Relaxed structures: P-3m1 PtS2(0001) on P42/mnm TiO2(110)

7 cells of PtS2(0001) on 4 of TiO2(110), with [1-100] along [001]; the film is strained by +4.2% and −4.0% in the plane and +0.5% along its normal. The learned potential PET-MAD placed the film on the substrate, for up to three pairs of terminations. DFT then relaxed up to 6 Å on each side of the interface, with the rest of the substrate held and the rest of the film rigid, and the same atoms of each slab alone.

The interface (96 O, 35 Pt, 70 S and 48 Ti atoms), relaxed in r2SCAN+rVV10:
249
Lattice="-5.9148 0 0 -2.9574 -12.9754 0 0 0 57.6" pbc="T T F"
O -5.905 -6.491 6.777
O -2.947 -6.491 6.777
O -5.905 -0.003 6.777
O -2.947 -0.003 6.777
Ti -7.375 -12.972 7.839
Ti -4.418 -12.972 7.839
Ti -7.375 -6.484 7.839
Ti -4.418 -6.484 7.839
O -7.389 -10.949 7.904
O -4.431 -10.949 7.904
O -7.388 -8.515 7.91
O -4.43 -8.515 7.91
O -4.431 -4.462 7.904
O -1.474 -4.462 7.904
O -4.43 -2.027 7.91
O -1.473 -2.027 7.91
Ti -5.911 -9.731 8.232
Ti -2.954 -9.731 8.232
Ti -5.911 -3.243 8.232
Ti -2.954 -3.243 8.232
O -5.915 -12.972 9.315
O -2.957 -12.972 9.315
O -5.915 -6.485 9.315
O -2.957 -6.485 9.315
O -5.915 -9.733 10.029
O -2.957 -9.733 10.029
O -5.915 -3.245 10.029
O -2.957 -3.245 10.029
Ti -5.903 -6.488 11.167
Ti -2.946 -6.488 11.167
Ti -5.903 -0.001 11.167
Ti -2.946 -0.001 11.167
O -7.394 -11.677 11.276
O -4.436 -11.677 11.276
O -7.394 -7.788 11.276
O -4.437 -7.788 11.276
O -4.436 -5.19 11.276
O -1.479 -5.19 11.276
O -4.437 -1.301 11.276
O -1.48 -1.301 11.276
Ti -7.394 -9.732 11.388
Ti -4.437 -9.732 11.388
Ti -4.437 -3.245 11.388
Ti -1.479 -3.245 11.388
O -5.915 -9.732 12.564
O -2.957 -9.732 12.564
O -5.915 -3.244 12.564
O -2.957 -3.244 12.564
O -5.915 -6.488 13.268
O -2.957 -6.488 13.268
O -2.957 0 13.268
O 0 0 13.268
O -7.393 -11.001 14.537
O -4.436 -11.001 14.537
Ti -5.915 -9.732 14.537
Ti -2.957 -9.732 14.537
O -7.394 -8.462 14.537
O -4.436 -8.462 14.537
Ti -4.436 -6.488 14.537
Ti -1.479 -6.488 14.537
O -4.436 -4.514 14.537
O -1.479 -4.514 14.537
Ti -5.915 -3.244 14.537
Ti -2.957 -3.244 14.537
O -4.436 -1.974 14.537
O -1.479 -1.974 14.537
Ti -4.436 0 14.537
Ti -1.479 0 14.537
O -5.915 -6.488 15.807
O -2.957 -6.488 15.807
O -2.957 0 15.807
O 0 0 15.807
O -5.915 -9.732 16.511
O -2.957 -9.732 16.511
O -5.915 -3.244 16.511
O -2.957 -3.244 16.511
O -7.393 -11.705 17.781
O -4.436 -11.705 17.781
Ti -7.394 -9.732 17.781
Ti -4.436 -9.732 17.781
O -7.394 -7.758 17.781
O -4.436 -7.758 17.781
Ti -5.915 -6.488 17.781
Ti -2.957 -6.488 17.781
O -4.436 -5.218 17.781
O -1.479 -5.218 17.781
Ti -4.436 -3.244 17.781
Ti -1.479 -3.244 17.781
O -4.436 -1.27 17.781
O -1.479 -1.27 17.781
Ti -2.957 0 17.781
Ti 0 0 17.781
O -5.915 -9.732 19.051
O -2.957 -9.732 19.051
O -5.915 -3.244 19.051
O -2.957 -3.244 19.051
O -5.915 -6.488 19.755
O -2.957 -6.488 19.755
O -2.957 0 19.755
O 0 0 19.755
Ti -7.394 -12.901 20.941
Ti -4.436 -12.901 20.942
Ti -4.436 -6.413 20.942
Ti -1.479 -6.414 20.942
O -7.394 -11.025 21.023
O -4.437 -11.026 21.02
O -7.394 -8.433 21.031
O -4.437 -8.432 21.028
O -4.436 -4.538 21.022
O -1.479 -4.538 21.022
O -4.437 -1.945 21.031
O -1.479 -1.945 21.029
Ti -5.915 -9.671 21.123
Ti -2.958 -9.671 21.124
Ti -5.916 -3.183 21.125
Ti -2.958 -3.183 21.125
O -5.915 -12.972 22.3
O -2.958 -12.973 22.301
O -5.915 -6.484 22.301
O -2.958 -6.483 22.301
O -5.909 -9.733 22.977
O -2.964 -9.733 22.976
O -5.918 -3.247 22.978
O -2.956 -3.245 22.978
Ti -5.917 -6.494 24.108
Ti -2.959 -6.489 24.109
Ti -2.96 -0.003 24.107
Ti -0.001 -0.005 24.108
O -7.396 -11.759 24.4
O -4.438 -11.761 24.42
Ti -7.395 -9.735 24.441
Ti -4.439 -9.738 24.442
O -7.396 -7.714 24.389
O -4.437 -7.707 24.425
O -4.439 -5.268 24.396
O -1.479 -5.277 24.43
Ti -4.439 -3.253 24.443
Ti -1.483 -3.244 24.443
O -4.437 -1.219 24.416
O -1.482 -1.225 24.4
O -5.92 -9.734 25.511
O -2.954 -9.738 25.505
O -2.961 -3.251 25.511
O -5.916 -3.239 25.509
S -7.355 -11.392 28.019
S -7.353 -7.668 28.021
S -4.396 -5.831 28.013
S -1.438 -3.989 28.041
S -4.398 -2.098 28.024
S -1.439 -0.257 28.001
S -4.394 -9.52 28.061
Pt -5.331 -3.966 29.25
Pt -2.375 -2.117 29.246
Pt -5.332 -11.381 29.258
Pt -2.373 -9.53 29.26
Pt -5.332 -7.677 29.271
Pt -2.374 -5.822 29.269
Pt -5.332 -0.261 29.26
S -3.309 -11.376 30.478
S -6.259 -9.534 30.481
S -3.31 -7.685 30.486
S -6.267 -5.811 30.481
S -3.304 -3.959 30.471
S -6.266 -2.122 30.468
S -3.312 -0.267 30.471
S -7.09 -11.382 33.121
S -4.133 -9.528 33.121
S -7.09 -7.674 33.121
S -4.133 -5.821 33.121
S -1.176 -3.967 33.121
S -4.133 -2.114 33.121
S -1.176 -0.26 33.121
Pt -5.076 -11.38 34.35
Pt -8.033 -9.527 34.35
Pt -5.076 -7.673 34.35
Pt -2.119 -5.819 34.35
Pt -5.076 -3.966 34.35
Pt -2.119 -2.112 34.35
Pt -5.076 -0.259 34.35
S -3.061 -11.38 35.577
S -6.018 -9.526 35.577
S -3.061 -7.673 35.577
S -6.018 -5.819 35.577
S -3.061 -3.966 35.577
S -6.018 -2.112 35.577
S -3.061 -0.258 35.577
S -7.09 -11.382 38.239
S -4.133 -9.528 38.239
S -7.09 -7.674 38.239
S -4.133 -5.821 38.239
S -1.176 -3.967 38.239
S -4.133 -2.114 38.239
S -1.176 -0.26 38.239
Pt -5.076 -11.38 39.467
Pt -8.033 -9.527 39.467
Pt -5.076 -7.673 39.467
Pt -2.119 -5.819 39.467
Pt -5.076 -3.966 39.467
Pt -2.119 -2.112 39.467
Pt -5.076 -0.259 39.467
S -3.061 -11.38 40.694
S -6.018 -9.526 40.694
S -3.061 -7.673 40.694
S -6.018 -5.819 40.694
S -3.061 -3.966 40.694
S -6.018 -2.112 40.694
S -3.061 -0.258 40.694
S -7.09 -11.382 43.357
S -4.133 -9.528 43.357
S -7.09 -7.674 43.357
S -4.133 -5.821 43.357
S -1.176 -3.967 43.357
S -4.133 -2.114 43.357
S -1.176 -0.26 43.357
Pt -5.076 -11.38 44.585
Pt -8.033 -9.527 44.585
Pt -5.076 -7.673 44.585
Pt -2.119 -5.819 44.585
Pt -5.076 -3.966 44.585
Pt -2.119 -2.112 44.585
Pt -5.076 -0.259 44.585
S -3.061 -11.38 45.812
S -6.018 -9.526 45.812
S -3.061 -7.673 45.812
S -6.018 -5.819 45.812
S -3.061 -3.966 45.812
S -6.018 -2.112 45.812
S -3.061 -0.258 45.812
S -6.9 -11.385 48.447
S -3.942 -9.532 48.447
S -6.9 -7.678 48.447
S -3.942 -5.824 48.447
S -0.985 -3.971 48.447
S -3.942 -2.117 48.447
S -0.985 -0.264 48.447
Pt -4.875 -11.386 49.664
Pt -7.832 -9.533 49.664
Pt -4.875 -7.679 49.664
Pt -1.918 -5.825 49.664
Pt -4.875 -3.972 49.664
Pt -1.918 -2.118 49.664
Pt -4.875 -0.265 49.664
S -2.85 -11.385 50.901
S -5.808 -9.532 50.901
S -2.85 -7.678 50.901
S -5.808 -5.824 50.901
S -2.85 -3.971 50.901
S -5.808 -2.117 50.901
S -2.85 -0.264 50.901

The strained slab of P-3m1 PtS2(0001) alone (35 Pt and 70 S atoms), relaxed in r2SCAN+rVV10:
105
Lattice="-5.9148 0 0 -2.9574 -12.9754 0 0 0 36" pbc="T T F"
S -7.354 -11.384 6.564
S -4.396 -9.53 6.564
S -7.353 -7.676 6.564
S -4.397 -5.822 6.564
S -1.439 -3.968 6.564
S -4.397 -2.115 6.564
S -1.439 -0.261 6.564
Pt -5.329 -11.384 7.801
Pt -2.371 -9.531 7.802
Pt -5.329 -7.676 7.801
Pt -2.372 -5.823 7.801
Pt -5.33 -3.97 7.802
Pt -2.373 -2.116 7.801
Pt -5.33 -0.263 7.801
S -3.304 -11.383 9.019
S -6.261 -9.529 9.02
S -3.303 -7.676 9.019
S -6.262 -5.823 9.019
S -3.305 -3.969 9.019
S -6.262 -2.115 9.019
S -3.305 -0.261 9.019
S -7.148 -11.375 11.656
S -4.191 -9.521 11.656
S -7.148 -7.668 11.656
S -4.191 -5.814 11.656
S -1.233 -3.96 11.656
S -4.191 -2.107 11.656
S -1.233 -0.253 11.656
Pt -5.134 -11.373 12.885
Pt -2.176 -9.52 12.885
Pt -5.134 -7.666 12.885
Pt -2.176 -5.812 12.885
Pt -5.134 -3.959 12.885
Pt -2.176 -2.105 12.885
Pt -5.134 -0.252 12.885
S -3.118 -11.373 14.112
S -6.076 -9.519 14.112
S -3.118 -7.666 14.112
S -6.076 -5.812 14.112
S -3.118 -3.958 14.112
S -6.076 -2.105 14.112
S -3.118 -0.251 14.112
S -7.148 -11.375 16.774
S -4.191 -9.521 16.774
S -7.148 -7.668 16.774
S -4.191 -5.814 16.774
S -1.233 -3.96 16.774
S -4.191 -2.107 16.774
S -1.233 -0.253 16.774
Pt -5.134 -11.373 18.003
Pt -2.176 -9.52 18.003
Pt -5.134 -7.666 18.003
Pt -2.176 -5.812 18.003
Pt -5.134 -3.959 18.003
Pt -2.176 -2.105 18.003
Pt -5.134 -0.252 18.003
S -3.118 -11.373 19.23
S -6.076 -9.519 19.23
S -3.118 -7.666 19.23
S -6.076 -5.812 19.23
S -3.118 -3.958 19.23
S -6.076 -2.105 19.23
S -3.118 -0.251 19.23
S -7.148 -11.375 21.892
S -4.191 -9.521 21.892
S -7.148 -7.668 21.892
S -4.191 -5.814 21.892
S -1.233 -3.96 21.892
S -4.191 -2.107 21.892
S -1.233 -0.253 21.892
Pt -5.134 -11.373 23.12
Pt -2.176 -9.52 23.12
Pt -5.134 -7.666 23.12
Pt -2.176 -5.812 23.12
Pt -5.134 -3.959 23.12
Pt -2.176 -2.105 23.12
Pt -5.134 -0.252 23.12
S -3.118 -11.373 24.347
S -6.076 -9.519 24.347
S -3.118 -7.666 24.347
S -6.076 -5.812 24.347
S -3.118 -3.958 24.347
S -6.076 -2.105 24.347
S -3.118 -0.251 24.347
S -6.958 -11.378 26.982
S -4 -9.525 26.982
S -6.958 -7.671 26.982
S -4 -5.817 26.982
S -1.043 -3.964 26.982
S -4 -2.11 26.982
S -1.043 -0.257 26.982
Pt -4.933 -11.379 28.2
Pt -7.89 -9.526 28.2
Pt -4.933 -7.672 28.2
Pt -1.975 -5.818 28.2
Pt -4.933 -3.965 28.2
Pt -1.975 -2.111 28.2
Pt -4.933 -0.258 28.2
S -2.908 -11.378 29.436
S -5.866 -9.525 29.436
S -2.908 -7.671 29.436
S -5.866 -5.817 29.436
S -2.908 -3.964 29.436
S -5.866 -2.11 29.436
S -2.908 -0.257 29.436
